Relaxed structures from a DFT study of interstitial Fe in SiC (P63mc)

They can include metastable forms and reference structures, such as a clean host or a free molecule. Learned potentials proposed many of the starting structures, and made any amorphous part.

A periodic cell (C80FeSi80, charge +2), relaxed in HSE06:
161
Lattice="-6.1558 10.6622 0 7.6948 -2.6655 -10.0772 -12.3116 -5.3311 0" pbc="T T T"
Si -4.617 -2.664 -10.075
Si -6.154 0 -10.075
Si -3.078 0.002 -10.075
Si -1.538 2.668 -10.075
C -6.161 -5.322 -8.189
C -3.073 -5.324 -8.189
C -7.702 -2.659 -8.185
C -4.619 -2.662 -8.188
C -1.544 -2.668 -8.189
C 1.528 -2.663 -8.193
C 4.544 -2.623 -8.228
C -9.255 0.012 -8.157
C -6.161 0.004 -8.186
C -3.078 0.002 -8.188
C -0.008 -0.018 -8.192
C 3.072 -0.006 -8.198
C 1.537 2.562 -8.229
C -10.773 2.696 -8.205
C -7.62 2.713 -8.227
C -4.6 2.671 -8.19
C -1.529 2.67 -8.184
C -6.141 5.344 -8.192
C -3.068 5.334 -8.187
C 0.027 5.344 -8.148
Si -0.128 7.219 -7.65
Si -4.615 -6.187 -7.556
Si -6.154 -3.544 -7.556
Si -3.079 -3.546 -7.556
Si -0.004 -3.547 -7.558
Si -4.614 -0.888 -7.556
Si -1.546 -0.898 -7.557
Si 1.533 -0.894 -7.557
Si 4.605 -0.859 -7.561
Si -0.023 1.736 -7.554
Si 3.097 1.745 -7.556
Si -6.119 1.778 -7.56
Si -3.072 1.776 -7.556
Si -9.105 1.888 -7.65
Si 1.541 4.245 -7.637
Si -4.612 4.446 -7.556
Si -7.676 4.482 -7.561
Si -3.112 7.107 -7.559
Si -7.683 -0.891 -7.539
Si -1.548 4.438 -7.536
Fe -10.775 0.861 -6.748
C -7.688 -6.226 -5.668
C -9.23 -3.566 -5.664
C -6.154 -3.552 -5.663
C -3.076 -3.55 -5.662
C -7.682 -0.898 -5.656
C -4.615 -0.889 -5.663
C -1.539 -0.892 -5.663
C 1.54 -0.894 -5.663
C -12.288 1.774 -5.665
C -9.263 1.77 -5.669
C -6.163 1.775 -5.67
C -3.081 1.772 -5.663
C -0.003 1.766 -5.664
C -7.699 4.44 -5.669
C -4.62 4.442 -5.663
C -1.553 4.432 -5.652
C -10.77 4.463 -5.663
C -6.155 7.106 -5.663
C -3.072 7.105 -5.667
C -10.771 -0.933 -5.644
Si -6.158 -5.32 -5.035
Si -7.689 -2.678 -5.033
Si -4.613 -2.663 -5.036
Si -1.537 -2.665 -5.038
Si -9.187 -0.049 -4.986
Si -6.143 -0.001 -5.035
Si -3.077 -0.005 -5.039
Si -0.002 -0.012 -5.038
Si 3.077 -0.012 -5.035
Si -1.546 2.648 -5.032
Si 1.539 2.623 -5.024
Si -10.773 2.74 -4.979
Si -7.685 2.672 -5.043
Si -4.616 2.667 -5.041
Si -9.226 5.346 -5.034
Si -6.155 5.332 -5.037
Si -3.091 5.33 -5.031
Si -0.047 5.283 -4.986
Si -4.619 7.995 -5.038
Si -1.55 8.002 -5.037
C -7.693 -2.666 -3.15
C -6.157 -0.001 -3.153
C -13.843 2.66 -3.155
C -7.706 2.659 -3.163
C -4.618 2.665 -3.158
C -12.308 5.331 -3.151
C -9.229 -5.335 -3.148
C -10.772 -2.671 -3.146
C -4.614 -2.665 -3.148
C -12.313 -0.004 -3.13
C -9.234 -0.005 -3.132
C -3.079 -0.002 -3.149
C 0.001 -0.001 -3.149
C -10.772 2.672 -3.126
C -1.54 2.664 -3.148
C -9.23 5.333 -3.147
C -6.158 5.329 -3.147
C -3.08 5.332 -3.146
C -7.692 7.997 -3.148
C -4.616 7.995 -3.149
Si -10.771 -4.448 -2.522
Si -7.687 -4.44 -2.525
Si -12.313 -1.789 -2.508
Si -9.231 -1.789 -2.508
Si -6.152 -1.777 -2.519
Si -3.075 -1.779 -2.521
Si -13.858 0.888 -2.509
Si -10.773 0.889 -2.506
Si -7.689 0.887 -2.514
Si -4.62 0.889 -2.53
Si -1.541 0.888 -2.525
Si -6.157 3.547 -2.534
Si -15.39 3.551 -2.523
Si -12.317 3.562 -2.507
Si -9.228 3.563 -2.508
Si -3.081 3.553 -2.52
Si -10.77 6.223 -2.518
Si -7.694 6.224 -2.519
Si -4.619 6.22 -2.519
Si -6.155 8.886 -2.527
C -10.766 -4.438 -0.628
C -12.311 -1.777 -0.62
C -9.231 -1.778 -0.621
C -6.15 -1.775 -0.626
C -13.853 0.891 -0.619
C -10.774 0.89 -0.621
C -7.698 0.887 -0.626
C -4.628 0.893 -0.64
C -1.544 0.895 -0.629
C -6.162 3.539 -0.644
C -15.39 3.554 -0.619
C -12.314 3.556 -0.618
C -9.231 3.557 -0.619
C -3.082 3.558 -0.625
C -13.835 6.228 -0.636
C -10.766 6.221 -0.623
C -7.691 6.226 -0.614
C -4.621 6.224 -0.616
C -9.227 8.886 -0.616
C -6.154 8.897 -0.626
Si -10.77 -2.66 -0.001
Si -7.687 -2.66 -0.004
Si -9.235 -0.001 0.001
Si -6.16 0 -0.006
Si -3.096 0.013 -0.043
Si 0.001 0.016 -0.03
Si -7.699 2.658 -0.003
Si -4.62 2.664 -0.013
Si -1.542 2.673 -0.004
Si -15.367 5.346 -0.042
Si -12.303 5.335 -0.003
Si -6.157 5.305 -0.042
Si -3.078 5.333 0
Si -10.771 7.996 -0.002
Si -7.68 8.007 -0.012
Si -4.627 8.006 -0.015

A periodic cell (C80FeSi80, charge +1, net moment 3 μB), relaxed in HSE06:
161
Lattice="-6.1558 10.6622 0 7.6948 -2.6655 -10.0772 -12.3116 -5.3311 0" pbc="T T T"
Si 0.018 5.341 -10.071
C -6.158 -5.328 -8.189
C -3.074 -5.328 -8.19
C -7.694 -2.669 -8.189
C -4.617 -2.665 -8.19
C -1.544 -2.668 -8.191
C 1.525 -2.662 -8.195
C 4.542 -2.622 -8.227
C -9.22 -0.009 -8.188
C -6.149 0.001 -8.19
C -3.075 0.001 -8.191
C -0.007 -0.014 -8.194
C 3.07 -0.004 -8.199
C 1.539 2.578 -8.228
C -10.773 2.682 -8.187
C -7.623 2.706 -8.227
C -4.599 2.671 -8.193
C -1.53 2.67 -8.187
C -6.144 5.342 -8.193
C -3.069 5.334 -8.188
C 0.025 5.345 -8.149
Si -4.615 -6.204 -7.554
Si -6.152 -3.551 -7.558
Si -3.079 -3.551 -7.558
Si -0.006 -3.548 -7.56
Si -7.68 -0.895 -7.555
Si -4.611 -0.889 -7.559
Si -1.544 -0.896 -7.559
Si 1.533 -0.891 -7.559
Si 4.602 -0.862 -7.559
Si -0.016 1.746 -7.558
Si -6.121 1.776 -7.563
Si -3.069 1.777 -7.559
Si 3.094 1.751 -7.559
Si -9.101 1.854 -7.628
Si 1.562 4.269 -7.608
Si -4.611 4.446 -7.559
Si -7.678 4.472 -7.562
Si -3.112 7.109 -7.558
Si -0.138 7.214 -7.607
Si -1.537 4.443 -7.54
Fe -10.79 0.878 -6.81
C -7.7 -6.217 -5.666
C -9.234 -3.561 -5.666
C -6.155 -3.553 -5.664
C -3.078 -3.552 -5.664
C -7.685 -0.896 -5.665
C -4.614 -0.889 -5.665
C -1.54 -0.891 -5.664
C 1.536 -0.891 -5.664
C -9.242 1.772 -5.666
C -6.16 1.776 -5.671
C -3.079 1.774 -5.665
C -0.002 1.769 -5.665
C -7.698 4.439 -5.67
C -4.619 4.443 -5.666
C -1.549 4.437 -5.655
C -10.773 4.455 -5.662
C -6.16 7.107 -5.665
C -3.085 7.11 -5.665
C -10.77 -0.93 -5.644
C -12.345 1.8 -5.644
Si -6.16 -5.325 -5.039
Si -7.692 -2.673 -5.04
Si -4.615 -2.665 -5.039
Si -1.54 -2.665 -5.039
Si -9.203 -0.034 -5.009
Si -6.149 -0.002 -5.042
Si -3.077 -0.003 -5.04
Si -0.003 -0.007 -5.039
Si 3.073 -0.004 -5.037
Si 1.537 2.641 -5.029
Si -10.786 2.709 -5.008
Si -7.696 2.664 -5.047
Si -4.616 2.666 -5.044
Si -1.542 2.657 -5.036
Si -9.23 5.338 -5.038
Si -6.157 5.331 -5.041
Si -3.087 5.333 -5.037
Si -0.031 5.312 -5.011
Si -4.625 7.996 -5.039
Si -1.56 8.007 -5.03
C -7.694 -2.665 -3.154
C -6.158 -0.001 -3.157
C -3.078 -0.001 -3.15
C -7.702 2.661 -3.163
C -4.617 2.665 -3.16
C -12.31 5.331 -3.153
C -6.158 5.33 -3.151
C -3.079 5.332 -3.15
C -9.233 -5.331 -3.15
C -10.773 -2.672 -3.146
C -4.615 -2.665 -3.15
C -12.313 -0.001 -3.139
C -9.234 -0.004 -3.14
C -0.001 -0.002 -3.149
C -13.855 2.668 -3.146
C -10.774 2.668 -3.138
C -1.539 2.664 -3.15
C -9.231 5.332 -3.15
C -7.694 7.997 -3.149
C -4.619 7.996 -3.149
Si -10.774 -4.446 -2.519
Si -7.69 -4.44 -2.527
Si -12.312 -1.783 -2.515
Si -9.233 -1.785 -2.515
Si -6.153 -1.777 -2.523
Si -3.076 -1.779 -2.519
Si -13.856 0.891 -2.515
Si -10.773 0.888 -2.514
Si -7.693 0.887 -2.52
Si -4.621 0.89 -2.532
Si -1.539 0.888 -2.522
Si -6.158 3.548 -2.535
Si -15.393 3.554 -2.52
Si -12.317 3.558 -2.514
Si -9.231 3.558 -2.517
Si -3.079 3.553 -2.523
Si -10.771 6.221 -2.521
Si -7.695 6.223 -2.519
Si -4.618 6.219 -2.523
Si -6.156 8.885 -2.521
C -10.769 -4.441 -0.625
C -12.311 -1.778 -0.623
C -9.232 -1.779 -0.624
C -6.151 -1.775 -0.628
C -13.851 0.889 -0.623
C -10.773 0.889 -0.624
C -7.699 0.886 -0.629
C -4.628 0.892 -0.642
C -1.54 0.89 -0.625
C -6.16 3.541 -0.644
C -15.386 3.556 -0.625
C -12.31 3.556 -0.623
C -9.231 3.557 -0.624
C -3.079 3.553 -0.628
C -13.836 6.227 -0.638
C -10.766 6.222 -0.626
C -7.69 6.226 -0.617
C -4.617 6.217 -0.626
C -9.226 8.885 -0.617
C -6.148 8.889 -0.622
Si -10.771 -2.664 -0.002
Si -7.688 -2.661 -0.006
Si -12.311 0 -0.001
Si -9.236 -0.001 -0.002
Si -6.161 0.001 -0.008
Si -3.094 0.011 -0.036
Si 0.002 0.003 -0.008
Si -13.847 2.666 -0.002
Si -10.771 2.667 -0.002
Si -7.698 2.66 -0.006
Si -4.62 2.664 -0.014
Si -1.54 2.668 -0.003
Si -15.37 5.342 -0.037
Si -12.303 5.334 -0.006
Si -9.231 5.334 -0.001
Si -6.155 5.31 -0.037
Si -3.077 5.329 -0.003
Si -10.769 7.997 -0.002
Si -4.613 7.996 -0.009

A periodic cell (C80FeSi80, net moment 2 μB), relaxed in HSE06:
161
Lattice="-6.1558 10.6622 0 7.6948 -2.6655 -10.0772 -12.3116 -5.3311 0" pbc="T T T"
Si -9.234 0 -10.071
Si -10.773 2.664 -10.072
Si -0.001 5.33 -10.074
C -6.159 -5.329 -8.188
C -3.074 -5.328 -8.188
C -7.694 -2.67 -8.188
C -4.618 -2.666 -8.19
C -1.543 -2.667 -8.192
C 1.528 -2.662 -8.196
C 4.561 -2.636 -8.226
C -9.219 -0.008 -8.18
C -6.149 0.002 -8.188
C -3.076 -0.002 -8.192
C -0.005 -0.012 -8.195
C 3.073 -0.003 -8.196
C 1.538 2.602 -8.225
C -10.773 2.682 -8.18
C -7.635 2.7 -8.223
C -4.602 2.669 -8.194
C -1.536 2.66 -8.19
C -6.148 5.341 -8.194
C -3.081 5.334 -8.191
C -0.016 5.322 -8.182
Si -4.616 -6.211 -7.555
Si -6.156 -3.554 -7.558
Si -3.079 -3.553 -7.559
Si -0.004 -3.548 -7.561
Si -7.686 -0.892 -7.556
Si -4.613 -0.89 -7.559
Si -1.542 -0.895 -7.56
Si 1.535 -0.89 -7.56
Si 4.606 -0.875 -7.558
Si -9.125 1.839 -7.596
Si -6.129 1.78 -7.559
Si -3.071 1.774 -7.56
Si -0.009 1.755 -7.559
Si 3.085 1.761 -7.559
Si 1.538 4.321 -7.595
Si -4.615 4.446 -7.56
Si -1.547 4.437 -7.556
Si -7.68 4.464 -7.558
Si -3.102 7.11 -7.559
Si -0.107 7.167 -7.595
Fe -10.771 0.89 -6.546
C -7.704 -6.214 -5.664
C -9.233 -3.565 -5.665
C -6.156 -3.554 -5.665
C -3.079 -3.553 -5.664
C -7.683 -0.894 -5.665
C -4.614 -0.89 -5.665
C -1.541 -0.894 -5.665
C 1.536 -0.889 -5.664
C -6.137 1.783 -5.667
C -3.072 1.773 -5.666
C -0.002 1.76 -5.664
C -4.616 4.446 -5.666
C -1.55 4.435 -5.663
C -10.771 4.455 -5.664
C -7.682 4.455 -5.665
C -6.159 7.113 -5.665
C -3.094 7.113 -5.664
C -10.774 -0.982 -5.642
C -12.393 1.822 -5.642
C -9.15 1.825 -5.643
Si -6.159 -5.33 -5.043
Si -7.695 -2.669 -5.044
Si -4.617 -2.666 -5.042
Si -1.542 -2.667 -5.04
Si -9.208 -0.014 -5.023
Si -6.15 0.003 -5.045
Si -3.076 -0.002 -5.042
Si -0.004 -0.009 -5.039
Si 3.074 -0.002 -5.038
Si 1.538 2.636 -5.028
Si -10.772 2.694 -5.022
Si -7.666 2.681 -5.032
Si -4.605 2.669 -5.044
Si -1.536 2.659 -5.041
Si -9.228 5.334 -5.042
Si -6.15 5.339 -5.041
Si -3.081 5.335 -5.041
Si -0.026 5.316 -5.02
Si -4.626 7.999 -5.039
Si -1.565 8.01 -5.028
C -7.695 -2.665 -3.156
C -4.617 -2.666 -3.154
C -6.156 0.002 -3.158
C -3.078 -0.001 -3.153
C -4.61 2.668 -3.157
C -1.536 2.664 -3.152
C -12.311 5.33 -3.155
C -9.231 5.331 -3.153
C -6.152 5.334 -3.151
C -3.077 5.333 -3.151
C -7.696 7.996 -3.15
C -9.235 -5.332 -3.148
C -10.773 -2.679 -3.14
C -12.312 -0.001 -3.142
C -9.234 -0.001 -3.145
C -0.001 -0.005 -3.148
C -13.862 2.671 -3.14
C -10.772 2.665 -3.144
C -7.683 2.672 -3.146
C -4.62 7.999 -3.148
Si -10.775 -4.449 -2.513
Si -7.691 -4.441 -2.528
Si -12.309 -1.783 -2.518
Si -9.236 -1.783 -2.521
Si -6.156 -1.776 -2.526
Si -3.079 -1.778 -2.523
Si -13.854 0.893 -2.518
Si -10.773 0.888 -2.524
Si -7.692 0.892 -2.524
Si -4.619 0.892 -2.531
Si -1.538 0.887 -2.521
Si -15.395 3.556 -2.513
Si -12.316 3.555 -2.52
Si -9.227 3.555 -2.521
Si -6.148 3.554 -2.524
Si -3.074 3.555 -2.523
Si -10.771 6.219 -2.524
Si -7.694 6.219 -2.522
Si -4.615 6.222 -2.52
Si -6.159 8.883 -2.515
C -10.771 -4.446 -0.62
C -12.312 -1.779 -0.623
C -9.233 -1.779 -0.626
C -6.154 -1.774 -0.631
C -13.851 0.889 -0.623
C -10.774 0.888 -0.628
C -7.698 0.887 -0.63
C -4.626 0.893 -0.641
C -1.54 0.888 -0.626
C -6.154 3.545 -0.636
C -15.39 3.557 -0.62
C -12.311 3.555 -0.625
C -9.233 3.553 -0.627
C -3.077 3.554 -0.627
C -13.839 6.226 -0.638
C -10.768 6.221 -0.628
C -7.693 6.218 -0.627
C -4.616 6.219 -0.625
C -9.234 8.886 -0.628
C -6.157 8.884 -0.617
Si -10.772 -2.667 0
Si -7.691 -2.662 -0.007
Si -12.312 0 -0.002
Si -9.236 -0.001 -0.005
Si -6.16 0.002 -0.009
Si -3.093 0.007 -0.029
Si -13.849 2.667 0
Si -10.772 2.664 -0.004
Si -7.695 2.661 -0.007
Si -4.617 2.665 -0.008
Si -1.539 2.665 0
Si -15.373 5.34 -0.024
Si -12.305 5.333 -0.006
Si -9.231 5.33 -0.003
Si -6.155 5.315 -0.027
Si -3.078 5.33 0
Si -10.772 7.998 -0.004

A periodic cell (C80FeSi80, charge +1, net moment 3 μB), relaxed in HSE06:
161
Lattice="-6.1558 10.6622 0 7.6948 -2.6655 -10.0772 -12.3116 -5.3311 0" pbc="T T T"
Si -4.591 2.661 -10.075
Fe -9.234 3.596 -8.916
C -6.181 -5.32 -8.193
C -3.077 -5.243 -8.182
C -7.697 -2.665 -8.191
C -4.621 -2.663 -8.189
C -1.534 -2.658 -8.188
C 1.538 -2.662 -8.189
C 4.605 -2.67 -8.188
C -9.234 -0.014 -8.195
C -6.149 -0.01 -8.189
C -3.077 -0.002 -8.189
C 0 0.002 -8.19
C 3.072 0.001 -8.191
C -10.846 2.619 -8.16
C -7.623 2.621 -8.158
C -4.606 2.661 -8.186
C -1.537 2.659 -8.19
C 1.539 2.663 -8.191
C -6.131 5.344 -8.19
C -3.074 5.329 -8.189
C -0.008 5.317 -8.19
Si -6.163 -3.543 -7.556
Si 0.005 -3.54 -7.554
Si -7.689 -0.895 -7.557
Si -4.614 -0.89 -7.555
Si -1.535 -0.881 -7.558
Si 1.536 -0.886 -7.56
Si 4.598 -0.892 -7.558
Si -3.07 1.772 -7.556
Si 0.001 1.776 -7.56
Si 3.076 1.777 -7.561
Si -4.599 4.438 -7.554
Si -1.543 4.432 -7.558
Si 1.531 4.433 -7.559
Si -3.086 7.105 -7.557
Si -4.707 -6.2 -7.494
Si -3.078 -3.513 -7.536
Si -9.235 1.712 -7.507
Si -6.122 1.752 -7.537
Si -7.605 4.464 -7.492
Si -0.035 7.081 -7.541
C -7.694 -6.222 -5.665
C -9.233 -3.554 -5.666
C -6.155 -3.554 -5.663
C -3.079 -3.541 -5.652
C -10.773 -0.886 -5.666
C -7.694 -0.887 -5.664
C -4.618 -0.889 -5.662
C -1.54 -0.887 -5.665
C 1.538 -0.888 -5.666
C -12.322 1.771 -5.657
C -6.145 1.772 -5.651
C -3.077 1.775 -5.664
C 0.001 1.778 -5.666
C -4.616 4.441 -5.66
C -1.541 4.44 -5.665
C -6.158 7.109 -5.662
C -3.081 7.106 -5.664
C -9.233 1.776 -5.645
C -10.777 4.445 -5.641
C -7.69 4.446 -5.638
Si 1.539 2.668 -5.05
Si -6.166 -5.326 -5.029
Si -7.695 -2.665 -5.045
Si -4.62 -2.661 -5.032
Si -1.539 -2.661 -5.036
Si -9.234 -0.007 -5.034
Si -6.154 -0.004 -5.033
Si -3.08 -0.001 -5.042
Si -0.003 0 -5.049
Si 3.078 -0.001 -5.049
Si -10.782 2.658 -5.032
Si -7.685 2.659 -5.03
Si -4.61 2.664 -5.033
Si -1.54 2.664 -5.046
Si -9.234 5.344 -5.033
Si -6.143 5.338 -5.024
Si -3.077 5.33 -5.039
Si -0.004 5.328 -5.04
Si -4.617 7.997 -5.045
Si -1.544 7.994 -5.039
C -9.228 -5.334 -3.158
C -10.772 -2.659 -3.158
C -7.691 -2.664 -3.157
C -12.312 0.002 -3.155
C -9.233 0.004 -3.152
C -3.084 -0.003 -3.155
C -0.007 -0.004 -3.158
C -13.849 2.664 -3.154
C -1.543 2.666 -3.158
C -3.077 5.331 -3.15
C -7.698 7.994 -3.152
C -4.617 7.994 -3.156
C -4.619 -2.666 -3.146
C -6.157 -0.002 -3.147
C -10.774 2.665 -3.149
C -7.693 2.666 -3.148
C -4.616 2.666 -3.147
C -12.31 5.33 -3.149
C -9.234 5.331 -3.15
C -6.153 5.332 -3.144
Si -10.774 -4.443 -2.57
Si -7.687 -4.438 -2.535
Si -12.321 -1.771 -2.542
Si -9.225 -1.77 -2.54
Si -6.155 -1.776 -2.518
Si -3.08 -1.778 -2.521
Si -13.851 0.888 -2.523
Si -10.774 0.888 -2.521
Si -7.693 0.891 -2.519
Si -4.62 0.888 -2.52
Si -1.551 0.891 -2.539
Si -15.388 3.545 -2.538
Si -12.312 3.553 -2.52
Si -9.234 3.553 -2.519
Si -6.154 3.554 -2.517
Si -3.08 3.555 -2.52
Si -10.77 6.22 -2.518
Si -7.695 6.217 -2.519
Si -4.615 6.218 -2.518
Si -6.159 8.875 -2.537
C -10.773 -4.456 -0.701
C -6.156 -1.777 -0.623
C -12.34 -1.75 -0.649
C -9.204 -1.746 -0.647
C -13.853 0.887 -0.628
C -10.773 0.889 -0.625
C -7.691 0.899 -0.625
C -4.628 0.889 -0.626
C -1.577 0.894 -0.642
C -15.377 3.52 -0.643
C -12.309 3.553 -0.624
C -9.234 3.551 -0.626
C -6.154 3.557 -0.625
C -3.08 3.554 -0.625
C -13.814 6.227 -0.639
C -10.762 6.219 -0.624
C -7.697 6.208 -0.626
C -4.616 6.22 -0.625
C -6.171 8.847 -0.642
C -9.237 8.883 -0.625
Si -10.772 -2.498 -0.053
Si -7.688 -2.662 -0.002
Si -0.129 -0.077 -0.048
Si -12.32 0.018 -0.001
Si -9.223 0.025 0
Si -6.16 0.002 0
Si -3.105 -0.005 0
Si -13.837 2.649 0
Si -10.769 2.666 0
Si -7.692 2.672 -0.001
Si -4.621 2.666 -0.002
Si -1.547 2.668 -0.005
Si -15.262 5.256 -0.047
Si -9.231 5.324 0
Si -6.155 5.329 -0.002
Si -3.079 5.33 -0.002
Si -10.773 7.994 0
Si -7.712 7.973 -0.001
Si -4.617 7.991 -0.004

A periodic cell (C80FeSi80, charge -1, net moment 1 μB), relaxed in HSE06:
161
Lattice="-6.1558 10.6622 0 7.6948 -2.6655 -10.0772 -12.3116 -5.3311 0" pbc="T T T"
Si -6.146 -5.339 -10.075
Si -4.619 -2.661 -10.074
Si -1.536 -2.66 -10.076
Si 4.611 -2.668 -10.073
Si -9.234 0.013 -10.074
Si -6.153 -0.004 -10.073
Si -4.61 2.666 -10.075
Si -0.004 5.328 -10.073
Si 1.497 7.973 -10.071
Fe -9.249 3.545 -8.808
C -6.169 -5.325 -8.191
C -3.037 -5.225 -8.173
C -7.693 -2.665 -8.19
C -4.62 -2.655 -8.186
C 1.53 -2.661 -8.19
C 4.587 -2.674 -8.187
C -1.536 -2.649 -8.188
C -9.233 -0.013 -8.19
C -6.146 -0.008 -8.185
C -3.077 -0.001 -8.189
C 0.001 0.005 -8.193
C 3.076 0.001 -8.192
C -7.582 2.648 -8.172
C -4.6 2.661 -8.186
C -1.538 2.656 -8.191
C 1.54 2.665 -8.192
C -6.135 5.344 -8.189
C -3.078 5.327 -8.187
C -0.02 5.309 -8.187
C -10.9 2.592 -8.135
Si -6.153 -3.552 -7.561
Si -3.077 -3.537 -7.554
Si -0.005 -3.547 -7.562
Si -7.69 -0.887 -7.561
Si -4.618 -0.89 -7.557
Si -1.536 -0.883 -7.562
Si 1.538 -0.887 -7.564
Si 4.613 -0.896 -7.563
Si -6.14 1.77 -7.553
Si -3.073 1.772 -7.56
Si 0.003 1.778 -7.563
Si 3.08 1.778 -7.565
Si -4.614 4.438 -7.56
Si -1.546 4.429 -7.56
Si 1.533 4.444 -7.563
Si -3.095 7.106 -7.56
Si -4.656 -6.23 -7.539
Si -9.261 1.749 -7.539
Si -7.649 4.469 -7.503
Si -0.042 7.084 -7.544
C -7.693 -6.225 -5.67
C -9.232 -3.553 -5.672
C -6.154 -3.554 -5.665
C -3.08 -3.538 -5.655
C -10.775 -0.884 -5.669
C -7.694 -0.887 -5.665
C -4.616 -0.889 -5.661
C -1.539 -0.885 -5.668
C 1.539 -0.889 -5.67
C -12.335 1.764 -5.651
C -9.232 1.774 -5.653
C -6.142 1.768 -5.654
C -3.075 1.774 -5.664
C 0.002 1.778 -5.67
C -10.775 4.445 -5.654
C -4.619 4.44 -5.661
C -1.545 4.436 -5.664
C -6.161 7.109 -5.664
C -3.087 7.105 -5.664
C -7.691 4.445 -5.632
Si 3.082 -0.002 -5.051
Si -10.782 2.66 -5.052
Si 1.541 2.671 -5.051
Si -6.156 -5.333 -5.04
Si -7.693 -2.665 -5.047
Si -4.617 -2.663 -5.036
Si -1.542 -2.661 -5.039
Si -9.235 0.001 -5.04
Si -6.153 -0.002 -5.036
Si -3.078 -0.002 -5.041
Si -0.001 0.001 -5.047
Si -7.688 2.66 -5.044
Si -4.614 2.661 -5.037
Si -1.539 2.662 -5.043
Si -9.237 5.34 -5.045
Si -6.153 5.334 -5.029
Si -3.081 5.328 -5.039
Si -0.006 5.328 -5.038
Si -4.622 7.997 -5.044
Si -1.546 7.992 -5.038
C -9.228 -5.333 -3.173
C -10.771 -2.659 -3.172
C -7.693 -2.665 -3.16
C -12.313 -0.002 -3.152
C -9.233 0.001 -3.153
C -3.079 -0.001 -3.153
C -0.003 -0.001 -3.166
C -13.853 2.665 -3.152
C -10.775 2.664 -3.155
C -7.692 2.664 -3.15
C -1.54 2.664 -3.156
C -12.311 5.331 -3.153
C -9.234 5.333 -3.15
C -7.695 7.998 -3.151
C -4.619 7.997 -3.157
C -4.619 -2.665 -3.147
C -6.156 -0.002 -3.147
C -4.614 2.666 -3.147
C -6.152 5.334 -3.144
C -3.078 5.331 -3.149
Si -10.769 -4.44 -2.542
Si -7.693 -4.44 -2.528
Si -12.312 -1.779 -2.53
Si -9.231 -1.777 -2.528
Si -6.158 -1.778 -2.517
Si -3.078 -1.777 -2.518
Si -13.85 0.889 -2.519
Si -10.774 0.887 -2.522
Si -7.695 0.889 -2.519
Si -4.617 0.887 -2.518
Si -1.538 0.887 -2.523
Si -15.391 3.554 -2.53
Si -12.313 3.554 -2.522
Si -9.235 3.553 -2.525
Si -6.155 3.554 -2.519
Si -3.075 3.553 -2.517
Si -10.773 6.219 -2.519
Si -7.695 6.221 -2.519
Si -4.615 6.223 -2.515
Si -6.155 8.887 -2.522
C -10.73 -4.418 -0.728
C -12.33 -1.76 -0.641
C -9.22 -1.759 -0.641
C -6.158 -1.778 -0.623
C -13.849 0.889 -0.625
C -10.773 0.889 -0.626
C -7.694 0.894 -0.626
C -4.621 0.888 -0.625
C -1.553 0.888 -0.634
C -15.383 3.53 -0.641
C -12.311 3.554 -0.625
C -9.234 3.553 -0.628
C -6.154 3.556 -0.625
C -3.075 3.552 -0.624
C -13.828 6.223 -0.64
C -10.767 6.218 -0.624
C -7.695 6.217 -0.625
C -4.615 6.224 -0.623
C -9.236 8.884 -0.624
C -6.162 8.874 -0.633
Si -7.701 -2.669 0
Si -10.786 -2.606 -0.042
Si -6.159 0 -0.001
Si -10.773 2.665 -0.002
Si -7.693 2.668 -0.004
Si -4.615 2.666 -0.003
Si -15.344 5.291 -0.042
Si -9.232 5.328 -0.003
Si -6.153 5.334 -0.003
Si -3.076 5.332 -0.001
Si -10.774 7.995 0.001
